Relaxed structures: amorphous SiO2/HfO2 with an oxide layer of 75% Mo and 25% Ga

Each slab has the added oxide between SiO2 below and HfO2 above. Learned potentials melted, quenched and relaxed it. DFT then relaxed only its middle, for up to 12 steps.

A slab (Ga2Hf24Mo6O117Si24), relaxed in r2SCAN:
173
Lattice="10.5 0 0 0 10.5 0 0 0 30" pbc="T T F"
O 3.287 2.171 5.144
O 3.533 9.895 5.088
O 1.272 0.677 5.177
O 3.229 7.18 5.437
O 9.991 2.781 5.531
Si 2.821 0.724 5.691
O 2.45 4.68 5.654
O 5.011 3.895 5.831
O 9.232 0.253 5.88
Si 0.002 1.269 5.938
O 7.404 2.807 5.987
Si 3.462 3.5 6.051
Si 3.416 8.642 6.118
Si 2.376 6.126 6.349
Si 8.826 3.444 6.458
O 0.836 6.633 6.511
O 8.62 5.064 6.557
Si 6.089 3.212 6.835
O 1.993 8.897 6.914
O 7.237 9.408 7.005
O 4.726 8.61 7.051
Si 8.752 9.887 7.179
O 3.221 0.674 7.297
O 6.768 6.92 7.251
Si 0.744 7.982 7.441
O 9.786 8.64 7.352
O 0.48 1.343 7.497
O 3.233 3.182 7.65
O 5.498 1.942 7.657
Si 7.53 5.58 7.673
Si 6.188 8.374 7.669
O 6.457 4.384 7.886
O 3.021 6.167 7.864
O 9.069 2.975 8.001
Si 3.953 1.817 8.199
O 8.807 0.345 8.499
Si 9.789 1.639 8.558
O 1.102 7.591 8.97
O 8.088 5.694 9.238
Si 2.484 6.78 9.273
O 6.073 8.619 9.264
O 3.919 1.714 9.763
O 3.662 7.744 9.788
O 10.447 1.694 10.034
O 7.628 3.296 10.42
O 2.127 5.71 10.436
Si 4.915 8.54 10.403
Si 7.588 4.929 10.596
O 4.413 9.979 10.908
Si 4.516 1.061 11.107
O 6.08 5.356 11.053
O 10.263 9.741 11.254
Si 10.195 0.846 11.407
O 6.043 1.442 11.429
Si 7.422 2.232 11.639
O 5.499 7.803 11.7
O 8.675 1.229 11.818
O 8.543 5.235 11.907
Si 2.295 6.213 11.985
O 1.894 7.778 12.045
O 3.542 1.654 12.23
Si 5.372 6.273 12.213
O 3.811 5.878 12.377
Ga 0.381 8.584 12.434
O 0.892 1.192 12.481
O 7.396 3.129 12.997
O 1.288 5.483 13.011
Si 2.273 1.653 13.203
Si 8.545 4.269 13.243
O 10.021 3.602 13.347
O 6.021 6.18 13.653
O 2.061 3.123 13.836
Si 0.895 4.217 13.901
O 10.118 8.308 14.027
O 2.74 0.707 14.418
O 8.234 4.888 14.686
O 8.958 0.185 14.83
O 2.982 8.437 14.803
Ga 6.487 5.149 15.01
O 5.049 3.977 15.501
O 0.7 4.666 15.473
Mo 9.674 9.354 15.533
O 7.999 8.098 15.724
Mo 2.78 9.832 15.699
O 0.933 9.996 15.74
O 5.252 8.247 16.118
O 4.664 0.398 16.211
O 7.115 1.62 16.319
O 0.653 7.373 16.428
O 6.439 5.9 16.709
Mo 6.666 7.721 16.843
Mo 0.309 5.784 16.897
Mo 4.278 4.082 17.098
Mo 5.982 0.854 17.291
O 2.815 3.107 17.265
O 3.705 5.75 17.286
O 9.356 9.547 17.321
O 9.132 5.84 17.419
O 2.958 9.418 17.415
O 6.759 9.667 17.675
O 5.242 2.644 17.967
O 1.324 5.352 18.314
O 7.001 7.442 18.775
O 4.557 0.562 19.114
O 7.12 1.099 19.078
O 2.003 0.754 19.196
O 7.124 4.265 19.222
O 4.392 7.823 19.23
O 1.843 7.868 19.212
Hf 8.512 9.682 19.173
O 9.622 0.939 19.273
Hf 3.33 2.285 19.276
O 9.627 4.218 19.347
O 4.133 4.346 19.26
Hf 3.104 6.244 19.355
O 9.466 7.818 19.389
Hf 8.399 5.973 19.482
Hf 3.076 9.496 19.506
Hf 8.362 2.627 19.715
O 1.743 2.824 20.48
O 6.965 9.489 20.608
Hf 5.846 0.742 20.735
Hf 0.562 0.828 20.691
Hf 5.735 4.32 20.698
Hf 5.804 7.78 20.66
Hf 0.479 7.853 20.724
Hf 0.517 4.365 20.779
O 1.709 5.983 20.857
O 6.934 6.08 20.946
O 4.425 2.443 21.041
O 1.67 9.577 21.02
O 6.95 2.561 21.135
O 4.409 6.062 21.112
O 9.68 9.655 21.101
O 9.652 6.045 21.186
O 4.45 9.566 21.181
O 9.737 2.545 21.259
O 0.322 0.802 22.838
O 5.57 0.811 22.824
O 0.324 4.303 22.84
O 5.571 4.309 22.824
O 0.323 7.805 22.841
O 5.572 7.81 22.82
O 3.043 0.806 23.019
O 8.296 0.815 23.03
O 3.046 4.309 23.022
O 8.297 4.311 23.029
O 3.043 7.808 23.018
O 8.3 7.813 23.029
Hf 4.163 2.558 23.305
Hf 9.414 2.561 23.325
Hf 4.162 6.06 23.305
Hf 9.415 6.061 23.325
Hf 4.162 9.558 23.302
Hf 9.414 9.564 23.323
Hf 1.581 0.804 24.418
Hf 6.822 0.814 24.412
Hf 1.583 4.305 24.419
Hf 6.824 4.312 24.412
Hf 1.582 7.806 24.419
Hf 6.824 7.813 24.409
O 0.291 2.555 24.793
O 2.733 2.555 24.837
O 5.533 2.565 24.78
O 7.974 2.565 24.847
O 0.287 6.054 24.798
O 2.729 6.06 24.837
O 5.531 6.066 24.779
O 7.971 6.063 24.842
O 0.287 9.562 24.797
O 2.731 9.553 24.837
O 5.531 9.563 24.776
O 7.971 9.564 24.843

A slab (Ga2Hf24Mo6O117Si24), relaxed in r2SCAN:
173
Lattice="10.5 0 0 0 10.5 0 0 0 30" pbc="T T F"
O 6.418 1.572 5.186
O 6.151 4.342 5.212
O 4.098 6.416 5.187
O 1.29 6.825 5.231
O 9.166 7.465 5.331
O 8.534 3.008 5.359
O 7.341 9.453 5.493
O 0.769 2.7 5.758
Si 6.956 3.012 5.755
O 10.021 4.987 5.821
Si 5.498 5.743 5.819
O 6.619 6.899 5.763
O 4.811 10.078 5.751
Si 6.309 0.128 5.945
Si 2.75 7.057 5.926
Si 10.364 6.546 5.961
Si 7.791 7.989 6.046
O 2.642 0.963 6.216
Si 9.867 3.431 6.166
O 2.774 8.665 6.157
Si 3.431 10.082 6.58
Si 2.055 2.389 6.714
O 3.116 3.634 6.734
O 5.06 5.32 7.326
O 2.64 6.227 7.32
O 6.863 2.955 7.388
O 6.517 0.387 7.53
O 10.346 6.828 7.572
O 9.66 3.035 7.741
Si 3.524 4.917 7.679
O 8.091 8.083 7.653
O 3.594 10.123 8.186
O 1.585 2.335 8.272
Si 6.589 1.735 8.416
Si 9.029 7.041 8.492
O 8.13 5.674 8.666
Si 0.134 2.62 8.988
O 5.194 2.07 9.168
O 3.406 4.675 9.254
O 7.664 1.495 9.605
O 10.291 1.204 9.755
O 9.477 7.699 9.848
Si 3.265 9.918 9.766
O 0.093 3.931 9.998
O 5.971 4.692 10.039
O 1.682 10.001 9.962
Si 7.293 5.595 10.056
O 6.83 7.138 10.347
O 3.793 8.495 10.393
Si 4.417 4.694 10.509
O 3.819 0.602 10.712
Si 4.78 1.884 10.736
Si 0.494 0.146 10.826
O 7.288 9.792 11.047
Si 7.46 0.916 11.119
O 8.338 4.949 11.119
O 4.154 3.283 11.271
Si 9.944 4.718 11.3
O 4.161 6.027 11.391
Si 9.783 7.75 11.425
Si 7.034 8.259 11.523
O 10.372 9.276 11.504
O 6.069 1.548 11.656
O 0.016 6.255 11.668
Si 4.191 7.614 11.7
O 0.73 1.151 12.099
O 8.645 1.439 12.074
O 8.391 7.768 12.279
O 5.612 8.129 12.307
O 10.161 3.644 12.497
Si 10.016 2.041 12.74
O 3.091 7.782 12.927
O 3.492 0.544 13.593
O 3.154 4.146 13.817
O 0.561 8.472 13.97
O 8.706 9.989 14.325
O 9.977 1.86 14.351
Mo 2.061 7.911 14.448
O 5.412 9.414 14.885
O 5.263 5.41 15.019
O 4.712 2.251 15.21
Mo 4.065 4.006 15.217
Mo 3.549 0.443 15.272
Mo 8.954 0.725 15.443
O 1.75 6.428 15.372
O 2.767 9.136 15.543
O 7.544 1.871 15.738
O 2.225 1.31 15.828
O 7.214 7.389 15.936
O 7.868 4.829 16.07
Mo 6.107 8.956 16.389
O 2.912 4.276 16.543
Mo 6.544 5.755 16.468
O 7.534 9.944 16.55
Ga 6.025 2.034 16.686
O 10.023 0.272 16.78
Ga 1.337 5.261 16.797
O 4.904 0.329 16.854
O 4.933 7.498 16.923
O 5.492 3.888 17.001
O 0.016 4.106 16.95
O 6.504 5.888 18.311
O 1.285 6.213 18.367
O 6.089 9.127 18.542
O 6.096 1.937 18.57
O 0.785 1.952 18.702
O 8.753 2.03 18.687
O 0.828 9.066 18.709
O 3.585 2.067 18.799
Hf 10.039 3.624 18.779
O 8.841 8.981 18.815
O 3.595 9.098 18.843
O 3.866 5.561 18.855
O 9.12 5.604 18.873
Hf 10.123 0.262 18.957
Hf 4.759 3.734 18.988
Hf 4.815 7.409 18.999
Hf 4.777 0.296 19.076
Hf 10.175 7.394 19.154
O 1.058 3.989 20.122
Hf 2.115 2.09 20.23
Hf 7.467 2.054 20.222
O 6.308 3.908 20.217
Hf 2.274 5.642 20.216
Hf 7.607 5.584 20.226
Hf 7.443 9.076 20.234
Hf 2.149 9.101 20.275
O 6.31 7.299 20.375
O 1.008 0.312 20.522
O 6.255 0.304 20.477
O 1.008 7.303 20.63
O 8.793 0.339 20.652
O 3.516 0.355 20.71
O 3.515 3.822 20.707
O 8.775 3.773 20.68
O 3.545 7.347 20.69
O 8.805 7.332 20.746
O 2.386 2.082 22.366
O 7.636 2.082 22.369
O 2.386 5.584 22.366
O 7.636 5.582 22.368
O 2.387 9.082 22.365
O 7.636 9.08 22.367
O 4.915 2.081 22.564
O 10.164 2.079 22.568
O 4.915 5.58 22.563
O 10.164 5.578 22.566
O 4.914 9.081 22.562
O 10.165 9.079 22.565
Hf 3.804 0.332 22.85
Hf 3.803 3.832 22.849
Hf 3.802 7.331 22.848
Hf 9.053 0.327 22.853
Hf 9.052 3.828 22.854
Hf 9.052 7.328 22.853
Hf 1.139 2.078 23.953
Hf 6.389 2.079 23.953
Hf 1.14 5.578 23.953
Hf 6.389 5.58 23.953
Hf 1.141 9.077 23.952
Hf 6.388 9.08 23.952
O 2.437 0.33 24.322
O 7.685 0.329 24.326
O 2.435 3.83 24.321
O 7.685 3.832 24.327
O 2.436 7.331 24.324
O 7.685 7.331 24.327
O 5.244 0.331 24.375
O 10.495 0.327 24.378
O 5.244 3.832 24.377
O 10.494 3.829 24.381
O 5.244 7.331 24.375
O 10.496 7.328 24.378

A slab (Ga2Hf24Mo6O117Si24), relaxed in r2SCAN:
173
Lattice="10.5 0 0 0 10.5 0 0 0 30" pbc="T T F"
O 2.559 4.74 5.111
O 4.433 6.752 5.125
O 5.259 4.156 5.181
O 10.474 4.151 5.448
Si 4.066 5.213 5.559
O 2.59 8.597 5.558
O 5.133 9.379 5.621
O 5.955 1.586 5.666
O 10.284 9.016 5.836
O 7.864 3.404 5.859
Si 6.244 3.152 6.045
Si 4.122 8.143 5.964
Si 1.242 4.993 6.063
O 0.971 6.608 6.094
O 7.634 10.082 6.122
Si 6.064 0.06 6.279
Si 1.165 8.214 6.265
Si 9.262 3.897 6.523
Si 8.955 9.348 6.761
O 3.843 5.244 7.158
O 9.126 5.378 7.165
O 8.441 7.936 7.335
O 5.896 3.523 7.591
O 1.379 4.453 7.614
O 4.256 7.725 7.562
O 9.848 2.943 7.738
O 5.434 0.229 7.779
O 1.408 8.662 7.798
O 6.817 6.023 7.939
Si 8.358 6.497 8.015
O 9.446 10.3 7.975
Si 3.867 6.323 8.352
Si 0.545 3.571 8.712
Si 6.134 4.733 8.652
Si 1.597 7.857 9.135
O 2.575 6.594 9.204
O 0.188 7.138 9.191
O 4.859 5.48 9.332
Si 5.757 10.348 9.358
O 1.369 2.428 9.478
O 7.335 10.104 9.498
Si 8.925 10.403 9.539
O 8.514 6.308 9.638
O 6.973 3.972 9.782
O 0.053 4.606 9.908
O 5.079 8.947 9.894
O 9.116 1.391 10.163
Si 10.007 6.107 10.213
O 2.103 8.906 10.212
O 5.257 0.92 10.508
O 9.602 9.314 10.561
Si 1.579 2.218 11.073
O 2.233 0.761 11.277
Si 7.096 4.003 11.385
Si 4.774 8.341 11.35
O 4.197 6.846 11.473
O 2.507 3.415 11.646
O 10.187 6.864 11.642
Si 2.168 9.702 11.598
Si 9.207 2.071 11.665
O 8.629 3.593 11.701
O 6.476 5.366 11.947
Si 10.016 8.483 11.93
O 0.268 2.237 11.979
O 6.308 2.745 12.012
Si 5.439 1.424 12.058
O 3.677 9.327 12.17
O 5.922 8.23 12.498
O 0.93 9.145 12.456
O 8.549 1.057 12.713
O 4.148 1.938 12.915
O 5.946 0.238 13.078
Si 3.268 3.339 13.064
Mo 5.149 6.236 13.075
O 8.961 8.668 13.111
O 4.152 4.701 13.216
Hf 7.835 10.095 13.801
O 4.153 7.351 14.17
Hf 4.686 9.319 14.222
O 6.434 6.164 14.31
O 2.525 2.977 14.428
O 3.092 10.434 14.573
O 7.92 3.583 14.729
O 6.563 8.734 15.052
O 5.229 3.043 15.189
Hf 3.695 1.626 15.355
O 8.219 0.17 15.624
O 0.942 5.259 15.559
O 8.961 6.337 15.746
Ga 7.208 6.962 15.827
O 5.21 0.222 15.879
Mo 6.741 3.651 15.927
O 6.568 5.282 16.659
Mo 10.316 5.668 16.716
Hf 6.85 10.028 16.838
O 6.949 2.368 17.225
O 9.248 3.939 17.172
O 3.46 2.344 17.308
O 7.359 8.063 17.337
O 0.424 7.177 17.483
O 3.382 8.322 17.543
O 0.762 1.994 17.681
Mo 10.207 3.052 18.441
O 0.726 4.727 18.388
O 7.481 0.093 18.698
O 2.752 6.09 18.846
O 2.428 0.49 18.875
O 5.443 8.789 18.925
O 5.12 0.917 18.952
Mo 3.49 1.935 19.025
O 8.819 6.253 19.016
Mo 3.664 7.648 19.043
Hf 6.82 2.144 19.213
O 5.349 6.426 19.158
O 8.992 1.907 19.252
Ga -0.001 7.472 19.26
Hf 7.212 7.665 19.348
O 4.996 3.243 19.61
O 9.223 8.718 19.578
O 1.622 8.32 19.679
O 2.471 3.133 19.899
O 7.326 3.896 20.116
Hf 1.788 5.002 20.315
O 10.401 3.701 20.372
Hf 8.73 10.424 20.415
Hf 5.446 4.992 20.529
Hf 5.397 10.05 20.524
Hf 8.883 5.039 20.589
Hf 1.964 10.055 20.604
O 3.74 8.783 20.669
O 0.163 0.448 20.938
O 0.207 6.279 20.9
O 7.115 9.009 20.875
O 3.633 0.873 21.038
O 6.996 1.086 21.025
O 7.125 6.245 21.045
O 3.611 5.74 21.098
O 1.872 4.972 22.674
O 5.374 4.972 22.674
O 8.875 4.972 22.673
O 1.874 10.221 22.675
O 5.372 10.222 22.675
O 8.876 10.221 22.676
O 1.874 2.247 22.867
O 5.374 2.247 22.87
O 8.871 2.247 22.867
O 1.873 7.498 22.866
O 5.374 7.498 22.869
O 8.873 7.498 22.867
Hf 0.122 1.132 23.157
Hf 3.623 1.132 23.158
Hf 7.122 1.133 23.159
Hf 0.122 6.382 23.156
Hf 3.623 6.383 23.156
Hf 7.123 6.383 23.157
Hf 1.874 3.718 24.257
Hf 5.374 3.719 24.257
Hf 8.873 3.719 24.257
Hf 1.874 8.968 24.258
Hf 5.374 8.969 24.259
Hf 8.875 8.968 24.259
O 0.122 5.013 24.63
O 3.622 5.012 24.63
O 7.125 5.012 24.63
O 0.124 10.263 24.633
O 3.623 10.262 24.634
O 7.123 10.261 24.632
O 0.123 2.571 24.68
O 3.623 2.571 24.683
O 7.123 2.57 24.685
O 0.124 7.82 24.682
O 3.622 7.82 24.682
O 7.124 7.82 24.684

A slab (Ga2Hf24Mo6O117Si24), relaxed in r2SCAN:
173
Lattice="10.5 0 0 0 10.5 0 0 0 30" pbc="T T F"
O 8.712 0.802 5.154
O 3.571 0.845 5.321
O 0.924 1.578 5.268
O 3.072 6.178 5.309
O 9.361 3.34 5.396
O 2.744 3.464 5.409
O 8.337 8.736 5.595
O 6.132 10.405 5.552
Si 9.87 1.815 5.733
O 0.664 5.128 5.717
Si 2.43 1.911 5.837
O 8.807 6.131 5.805
O 4.128 8.732 5.779
Si 7.721 10.218 5.897
Si 2.249 4.91 5.958
Si 9.651 4.77 6.139
Si 4.583 10.281 6.078
Si 3.612 7.319 6.365
Si 8.448 7.494 6.635
O 4.711 6.505 7.244
O 9.931 1.533 7.337
O 7.008 7.413 7.329
O 2.352 7.602 7.375
O 2.51 1.845 7.465
O 7.852 10.403 7.51
O 2.392 4.998 7.582
O 4.439 0.126 7.681
O 9.295 4.494 7.712
O 9.434 7.773 7.913
O 7.606 2.42 8.005
O 6.715 4.896 8.094
Si 6.062 6.389 8.104
Si 8.604 1.15 8.19
Si 2.115 6.365 8.414
Si 3.667 1.329 8.483
Si 7.96 3.932 8.464
O 4.771 2.489 8.859
O 0.897 9.375 9.06
Si 10.414 8.069 9.165
O 0.838 6.718 9.276
O 3.287 5.543 9.581
O 5.807 6.853 9.585
O 2.922 0.566 9.711
O 9.008 0.801 9.701
O 0.041 3.009 9.975
Si 3.977 4.057 9.972
O 8.195 4.139 10.053
Si 1.712 10.156 10.249
O 9.704 8.203 10.585
Si 10.053 1.581 10.666
O 5.326 4.348 10.84
Si 9.472 3.796 10.978
Si 5.932 7.591 10.976
O 7.222 8.508 11.028
O 0.715 0.6 11.095
O 2.952 3.403 11.082
O 4.679 8.568 11.161
O 2.182 9.085 11.36
O 10.001 5.087 11.741
Si 8.643 8.474 11.767
O 9.289 2.396 11.868
O 6.011 6.472 12.142
Si 3.447 8.561 12.178
O 8.8 9.883 12.498
Si 2.931 3.406 12.727
O 7.339 3.991 12.677
Mo 5.833 4.696 12.652
O 3.224 7.06 12.705
O 8.726 7.19 12.778
Si 9.832 6.048 13.035
O 2.21 2.086 13.25
O 4.522 3.46 13.162
O 0.708 6.809 13.325
O 2.286 4.737 13.429
O 3.839 9.536 13.443
O 6.445 0.256 13.499
Si 2.198 6.341 13.734
Mo 8.584 0.284 14.208
O 9.498 5.042 14.279
O 10.386 0.118 14.422
O 6.064 8.064 14.419
Mo 5.429 9.675 14.413
Ga 1.225 1.304 14.505
O 8.392 1.955 14.465
O 5.83 5.374 14.5
O 2.492 6.875 15.214
O 2.258 0.109 15.54
O 7.848 9.925 15.503
O 0.543 2.615 15.624
Mo 9.881 4.012 15.779
O 7.987 6.812 15.91
Mo 6.375 6.36 15.965
O 4.959 10.212 16.038
O 8.465 3.587 16.558
O 3.554 4.922 16.736
O 0.265 5.005 16.922
O 5.269 7.573 16.862
O 3.83 1.793 16.966
Mo 3.095 0.108 17.085
Hf 3.12 6.774 17.096
O 6.323 5.244 17.351
Ga 3.252 3.404 17.55
O 3.32 8.851 17.611
O 1.766 0.481 18.216
O 1.809 6.577 18.598
O 1.783 3.343 18.7
O 9.576 0.323 18.84
O 9.477 6.522 18.859
Hf 5.359 8.604 18.883
O 4.307 0.096 18.951
O 4.285 6.697 18.988
O 6.83 3.271 19.104
O 4.391 3.401 19.069
O 9.729 3.375 19.053
Hf 0.353 5.175 19.104
Hf 0.37 1.719 19.266
O 6.755 10.11 19.309
Hf 5.778 5.128 19.37
Hf 5.787 1.564 19.512
O 6.724 7.248 19.457
Hf 8.489 10.432 20.41
Hf 8.314 3.376 20.53
Hf 8.449 6.813 20.459
Hf 2.887 6.888 20.474
O 1.941 8.672 20.541
O 1.919 1.567 20.641
Hf 2.998 3.417 20.578
Hf 3.002 10.302 20.568
O 1.839 5.104 20.669
O 7.205 5.111 20.751
O 4.49 8.654 20.806
O 7.238 1.577 20.863
O 9.749 1.643 21.011
O 4.47 1.659 21.019
O 4.407 5.08 20.99
O 9.713 5.106 20.982
O 9.236 8.636 20.953
O 3.262 3.362 22.635
O 8.517 3.38 22.634
O 3.268 6.851 22.641
O 8.52 6.88 22.633
O 3.261 10.374 22.644
O 8.514 10.369 22.642
O 0.539 3.373 22.836
O 5.791 3.371 22.822
O 0.547 6.874 22.833
O 5.793 6.867 22.824
O 0.54 10.371 22.849
O 5.786 10.372 22.838
Hf 4.67 1.623 23.125
Hf 9.928 1.623 23.127
Hf 4.671 5.118 23.119
Hf 9.927 5.126 23.12
Hf 4.678 8.617 23.122
Hf 9.927 8.621 23.132
Hf 2.011 3.369 24.224
Hf 7.255 3.375 24.215
Hf 2.01 6.865 24.226
Hf 7.261 6.871 24.215
Hf 2.012 10.369 24.232
Hf 7.258 10.373 24.223
O 3.301 1.622 24.601
O 6.108 1.628 24.648
O 8.547 1.629 24.589
O 3.3 5.109 24.595
O 6.106 5.122 24.644
O 8.547 5.13 24.586
O 3.303 8.613 24.589
O 6.111 8.619 24.646
O 8.55 8.622 24.598
O 0.86 1.624 24.657
O 0.857 5.123 24.653
O 0.862 8.615 24.662

A slab (Ga2Hf24Mo6O117Si24), relaxed in r2SCAN:
173
Lattice="10.5 0 0 0 10.5 0 0 0 30" pbc="T T F"
O 4.519 5.859 5.03
O 4.384 8.617 5.132
O 6.736 7.377 5.17
O 4.951 3.143 5.365
O 8.844 5.83 5.508
O 5.227 0.574 5.567
Si 5.155 7.275 5.553
O 8.979 3.137 5.707
O 2.621 10.382 5.819
O 0.638 4.596 5.964
Si 4.517 4.554 6.021
Si 4.161 9.939 6.039
Si 8.043 7.101 6.104
O 8.569 0.456 6.213
Si 9.541 4.578 6.223
O 9.036 8.365 6.166
O 1.422 2.11 6.274
Si 5.426 1.963 6.382
Si 8.461 1.982 6.729
O 3.075 4.313 6.715
Si 1.624 3.633 6.829
Si 1.598 0.597 6.855
O 6.899 2.22 6.948
Si 9.264 9.726 7.003
O 0.322 10.137 7.047
O 5.689 4.797 7.128
O 5.017 7.252 7.18
O 7.51 6.721 7.602
O 4.508 1.939 7.736
O 4.37 9.854 7.678
O 9.303 4.631 7.857
Si 6.006 6.187 7.901
O 9.339 2.092 8.11
O 2.257 0.732 8.333
O 1.1 3.578 8.382
Si 3.866 0.668 8.52
O 8.564 9.489 8.47
Si 10.008 3.449 8.742
O 5.947 6.121 9.505
O 10.342 7.959 9.556
O 2.152 6.549 9.918
Si 9.003 8.818 9.871
O 4.112 0.298 10.078
O 9.79 3.696 10.306
Si 1.196 7.818 10.398
O 7.854 7.83 10.397
O 1.89 9.288 10.431
Si 6.774 6.7 10.782
O 9.375 9.961 10.977
Si 3.168 10.011 11.15
O 0.409 1.694 11.427
Si 2.02 5.891 11.447
Si 0.23 3.326 11.576
O 1.509 4.349 11.582
O 7.434 5.47 11.607
O 5.742 7.342 11.8
O 0.94 7.081 11.867
O 3.787 8.839 12.037
Si 10.039 0.439 12.066
O 4.229 3.033 12.07
O 2.783 0.646 12.24
O 3.399 6.14 12.251
Si 4.359 7.448 12.59
O 7.387 3.126 12.761
O 8.906 1.061 13.046
O 9.975 3.488 12.99
Si 7.097 4.705 12.982
O 0.566 10.17 13.083
Si 8.711 2.591 13.528
O 5.548 4.844 13.545
Mo 4.158 3.263 13.737
Mo 1.976 0.629 13.927
O 2.463 2.402 14.128
O 4.605 7.508 14.168
O 7.986 5.147 14.251
O 5.256 2.202 14.43
O 3.037 10.163 14.753
O 7.665 8.442 14.938
Ga 5.087 6.024 15.018
O 8.629 2.758 15.143
O 3.552 4.732 15.063
O 1.268 8.2 15.276
O 0.647 0.919 15.451
O 5.822 10.184 15.811
Mo 7.992 4.372 16.071
O 6.506 5.701 16.207
Mo 7.199 9.351 16.275
O 8.509 0.221 16.625
Si 3.102 5.083 16.616
O 9.285 5.174 16.749
O 1.667 5.853 16.739
O 4.154 6.345 16.814
Mo 10.141 1.026 16.927
Mo 1.39 7.705 16.869
O 7.218 3.463 17.386
O 10.265 8.033 17.535
O 10.223 2.648 17.569
O 3.294 3.845 17.58
O 6.669 8.141 17.629
O 2.701 8.715 17.612
Ga 5.739 6.394 17.808
O 0.362 0.016 18.123
O 5.651 5.014 19.042
O 8.592 4.575 19.443
O 1.389 4.652 19.397
O 5.001 7.344 19.382
O 8.386 9.809 19.372
O 5.048 9.882 19.439
O 1.533 2.115 19.476
O 8.508 2.056 19.477
O 4.987 2.347 19.484
Hf 3.122 3.37 19.522
O 8.415 7.307 19.543
O 1.479 7.561 19.509
Hf 6.869 3.401 19.601
Hf 10.027 8.525 19.589
Hf 3.371 8.58 19.595
Hf 10.247 3.423 19.728
Hf 6.735 8.708 19.811
O 2.974 10.125 20.763
Hf 8.491 0.72 20.93
Hf 5.008 0.868 20.895
O 3.395 4.87 20.871
Hf 5.116 5.95 20.947
Hf 1.503 6.035 20.901
O 10.387 10.112 20.872
Hf 1.463 0.881 21.036
Hf 8.527 5.907 20.987
O 6.769 4.762 21.245
O 10.291 4.855 21.267
O 3.318 7.391 21.346
O 6.741 10.137 21.261
O 3.26 2.115 21.423
O 6.745 2.113 21.353
O 10.231 2.154 21.416
O 6.682 7.381 21.405
O 10.231 7.381 21.356
O 1.511 0.988 23.078
O 5.003 0.986 23.079
O 8.498 0.986 23.08
O 1.507 6.244 23.053
O 5 6.239 23.057
O 8.499 6.241 23.054
O 1.507 3.515 23.263
O 5.003 3.512 23.273
O 8.503 3.512 23.268
O 1.509 8.771 23.251
O 5.012 8.769 23.254
O 8.507 8.77 23.252
Hf 3.259 7.652 23.533
Hf 6.758 7.651 23.535
Hf 10.258 7.654 23.531
Hf 3.254 2.397 23.565
Hf 6.752 2.398 23.566
Hf 10.255 2.4 23.56
Hf 1.506 4.993 24.642
Hf 5.003 4.993 24.649
Hf 8.504 4.992 24.644
Hf 1.51 10.23 24.655
Hf 5.01 10.23 24.658
Hf 8.508 10.23 24.657
O 3.256 1.024 25.039
O 6.752 1.026 25.041
O 10.257 1.026 25.03
O 3.252 6.284 25.01
O 6.752 6.285 25.012
O 10.254 6.284 25.003
O 3.251 3.842 25.085
O 6.755 3.845 25.084
O 10.257 3.845 25.078
O 3.261 9.081 25.069
O 6.761 9.081 25.074
O 10.259 9.082 25.069
